Relaxed structures: P63/mmc AlTi4N3(0001) on C2/c ZrMo2O8(20-1)

7 cells of AlTi4N3(0001) on 1 of ZrMo2O8(20-1), with [1-540] along [1-12]; the film is strained by −0.4% and −4.0% in the plane and +1.5% along its normal. The learned potential PET-MAD placed the film on the substrate, for up to three pairs of terminations. DFT then relaxed up to 6 Å on each side of the interface, with the rest of the substrate held and the rest of the film rigid, and the same atoms of each slab alone.

The interface (7 Al, 14 Mo, 21 N, 56 O, 28 Ti and 7 Zr atoms), relaxed in r2SCAN+rVV10:
133
Lattice="7.6354 0 0 -3.5977 6.7347 0 0 0 44.8" pbc="T T F"
O 0.929 1.634 7.267
O 3.979 4.65 7.816
O 0.951 5.08 8.078
O 6.562 0.326 8.554
Mo 2.72 5.354 8.732
Mo 0.837 1.684 8.944
Zr -0.742 5.107 9.165
O -0.651 3.045 9.277
O 2.068 2.796 9.366
O -2.042 6.686 9.512
O 3.27 5.142 10.452
O 0.58 5.867 10.472
O -0.061 1.362 10.945
O 4.703 1.836 10.884
O -1.761 4.481 10.942
Mo 6.156 2.631 11.191
Zr -3.094 6.199 11.674
Mo 0.744 6.066 12.266
O 2.475 0.007 12.353
O 2.492 6.571 12.559
O 0.6 4.526 12.894
O -1.344 2.558 12.96
O 4.366 4.685 13.132
O 2.455 2.802 13.64
O 0.554 0.717 13.684
O 4.185 0.552 13.834
Mo 2.316 1.175 14.069
Zr 6.149 1.076 14.482
Mo 4.445 4.477 14.896
O 3.015 5.831 15.13
O 4.871 2.706 15.281
O -1.821 5.365 15.324
O 2.537 1.204 15.832
O -0.185 1.964 15.897
O 5.116 0.462 16.448
O 0.575 4.537 16.405
O 3.375 4.071 16.599
Mo 1.944 5.426 16.833
Zr 3.838 2.092 17.247
Mo 0.036 1.992 17.661
O 5.803 2.616 17.895
O 1.798 2.451 18.046
O -0.103 0.366 18.089
O 2.024 5.217 18.597
O 3.668 0.526 18.661
O 3.893 3.292 19.212
O -1.841 5.377 19.169
O -0.111 3.127 19.363
Mo -1.98 3.751 19.597
Zr 1.853 3.651 20.011
Mo 3.747 0.317 20.425
O 2.317 1.672 20.659
O 0.575 5.282 20.81
O 5.116 1.206 20.853
O -1.695 3.801 21.347
O 3.174 4.515 21.352
O -0.011 0.303 22.066
O 0.762 3.028 22.212
O -0.837 6.677 22.184
Mo 1.316 1.269 22.482
Zr -0.357 4.756 22.767
Mo 3.375 4.658 23.117
O 1.597 5.568 23.211
O -2.407 4.722 23.589
O 2.994 3.113 23.704
O 1.487 0.895 24.206
O 3.343 5.932 24.659
O 5.637 1.689 24.94
O -0.262 5.363 24.86
Mo 1.572 6.698 24.871
Zr -2.341 5.826 25.445
Mo -0.888 3.269 25.847
O 0.995 3.466 26.742
O 0.529 0.489 26.849
O 3.903 4.51 26.832
O 1.674 6.302 26.825
O 3.207 1.47 26.889
Ti 2.709 3.143 27.833
Ti -2.088 4.051 27.881
Ti 4.821 1.216 27.951
Ti -0.017 2.141 27.96
Ti 0.595 5.02 27.968
Ti 3.378 6.01 28.035
Ti 2.112 0.304 28.098
N 4.34 2.824 29.12
N 2.227 4.73 29.135
N 6.476 0.893 29.159
N 1.619 1.89 29.166
N -0.514 3.78 29.19
N -2.626 5.694 29.187
N 0.146 6.665 29.183
Ti 0.462 0.602 30.409
Ti 3.257 1.538 30.4
Ti 6.01 2.488 30.374
Ti 1.143 3.466 30.386
Ti 3.884 4.417 30.364
Ti -1.017 5.397 30.424
Ti 1.761 6.36 30.373
N 2.111 0.264 31.668
N 4.875 1.225 31.666
N -0.004 2.199 31.672
N 2.758 3.15 31.667
N -2.128 4.106 31.66
N 0.634 5.071 31.661
N 3.394 6.027 31.658
Ti 6.505 0.905 32.918
Ti 1.628 1.867 32.918
Ti 4.386 2.829 32.918
Ti -0.491 3.792 32.918
Ti 2.267 4.754 32.918
Ti -2.61 5.716 32.918
Ti 0.149 6.678 32.918
N 0.502 0.59 34.134
N 3.261 1.553 34.134
N 6.019 2.515 34.134
N 1.142 3.477 34.134
N 3.9 4.439 34.134
N -0.977 5.401 34.134
N 1.782 6.363 34.134
Ti 2.138 0.277 35.311
Ti 4.896 1.239 35.311
Ti 0.019 2.201 35.311
Ti 2.778 3.163 35.311
Ti -2.099 4.125 35.311
Ti 0.659 5.088 35.311
Ti 3.417 6.05 35.311
Al 6.545 0.937 37.551
Al 1.667 1.899 37.551
Al 4.426 2.861 37.551
Al -0.451 3.823 37.551
Al 2.307 4.785 37.551
Al -2.57 5.747 37.551
Al 0.188 6.71 37.551

The slab of C2/c ZrMo2O8(20-1) alone (14 Mo, 56 O and 7 Zr atoms), relaxed in r2SCAN+rVV10:
77
Lattice="7.6354 0 0 -3.5977 6.7347 0 0 0 33.6" pbc="T T F"
O 0.929 1.634 6.888
O 3.979 4.65 7.437
O 0.951 5.08 7.699
O 6.562 0.326 8.175
Mo 2.72 5.354 8.352
Mo 0.837 1.684 8.565
Zr -0.742 5.107 8.786
O -0.651 3.045 8.898
O 2.068 2.796 8.986
O -2.042 6.686 9.133
O 3.27 5.142 10.073
O 0.58 5.867 10.092
O 4.703 1.836 10.505
O -0.061 1.362 10.566
O -1.761 4.481 10.563
Mo 6.156 2.631 10.812
Zr -3.094 6.199 11.295
Mo 0.744 6.066 11.887
O 2.475 0.007 11.974
O 2.492 6.571 12.18
O 0.6 4.526 12.515
O -1.344 2.558 12.581
O 4.366 4.685 12.753
O 0.554 0.717 13.305
O 2.455 2.802 13.261
O 4.185 0.552 13.455
Mo 2.316 1.175 13.69
Zr 6.149 1.076 14.103
Mo 4.445 4.477 14.517
O 3.015 5.831 14.751
O 4.871 2.706 14.902
O -1.821 5.365 14.945
O 2.537 1.204 15.453
O -0.185 1.964 15.518
O 0.575 4.537 16.026
O 5.116 0.462 16.069
O 3.375 4.071 16.22
Mo 1.944 5.426 16.454
Zr 3.838 2.092 16.868
Mo 0.036 1.992 17.281
O 5.803 2.616 17.516
O -0.103 0.366 17.71
O 1.798 2.451 17.666
O 2.024 5.217 18.218
O 3.668 0.526 18.282
O 3.893 3.292 18.833
O -1.841 5.377 18.79
O -0.111 3.127 18.984
Mo -1.98 3.751 19.218
Zr 1.853 3.651 19.632
Mo 3.747 0.317 20.046
O 2.317 1.672 20.28
O 0.575 5.282 20.431
O 5.116 1.206 20.474
O -1.764 3.786 20.977
O 3.164 4.517 21.091
O -0.11 0.402 21.461
O 0.837 3.043 21.566
O -0.947 6.633 21.733
Mo 1.231 1.263 21.976
Zr -0.446 4.674 22.376
Mo 3.257 4.465 22.852
O 1.506 5.13 23.08
O 3.157 2.818 23.193
O -2.579 4.962 23.234
O 1.246 0.929 23.734
O -0.678 3.03 23.651
O -0.479 5.861 24.353
O 5.151 1.079 24.47
O 3.207 5.514 24.748
Zr -2.465 5.992 25.03
Mo 1.319 6.216 24.982
Mo -0.472 2.987 25.418
O 0.989 3.858 25.642
O -0.1 1.337 25.988
O -1.825 4.173 25.965
O 1.114 6.351 26.652

The strained slab of P63/mmc AlTi4N3(0001) alone (7 Al, 21 N and 28 Ti atoms), relaxed in r2SCAN+rVV10:
56
Lattice="7.6354 0 0 -3.5977 6.7347 0 0 0 23.04" pbc="T T F"
Ti 2.106 0.261 6.766
Ti 4.864 1.223 6.766
Ti -0.013 2.185 6.767
Ti 2.746 3.147 6.767
Ti -2.131 4.109 6.767
Ti 0.627 5.071 6.766
Ti 3.385 6.034 6.767
N 6.496 0.906 7.91
N 1.619 1.868 7.91
N 4.378 2.83 7.91
N -0.499 3.792 7.91
N 2.259 4.754 7.91
N -2.618 5.716 7.91
N 0.14 6.678 7.91
Ti 0.497 0.591 9.133
Ti 3.255 1.553 9.133
Ti 6.014 2.515 9.133
Ti 1.137 3.477 9.133
Ti 3.895 4.439 9.133
Ti -0.982 5.401 9.133
Ti 1.776 6.363 9.133
N 2.127 0.272 10.416
N 4.886 1.234 10.416
N 0.008 2.196 10.416
N 2.767 3.158 10.416
N -2.11 4.12 10.416
N 0.648 5.082 10.416
N 3.407 6.044 10.416
Ti 6.517 0.914 11.673
Ti 1.64 1.876 11.673
Ti 4.399 2.838 11.673
Ti -0.478 3.8 11.673
Ti 2.28 4.763 11.673
Ti -2.597 5.725 11.673
Ti 0.161 6.687 11.673
N 0.515 0.599 12.89
N 3.273 1.561 12.89
N 6.032 2.523 12.89
N 1.155 3.486 12.89
N 3.913 4.448 12.89
N -0.964 5.41 12.89
N 1.794 6.372 12.89
Ti 2.151 0.286 14.066
Ti 4.909 1.248 14.066
Ti 0.032 2.21 14.066
Ti 2.79 3.172 14.066
Ti -2.087 4.134 14.066
Ti 0.672 5.096 14.066
Ti 3.43 6.059 14.066
Al 6.557 0.946 16.307
Al 1.68 1.908 16.307
Al 4.438 2.87 16.307
Al -0.439 3.832 16.307
Al 2.32 4.794 16.307
Al -2.557 5.756 16.307
Al 0.201 6.718 16.307
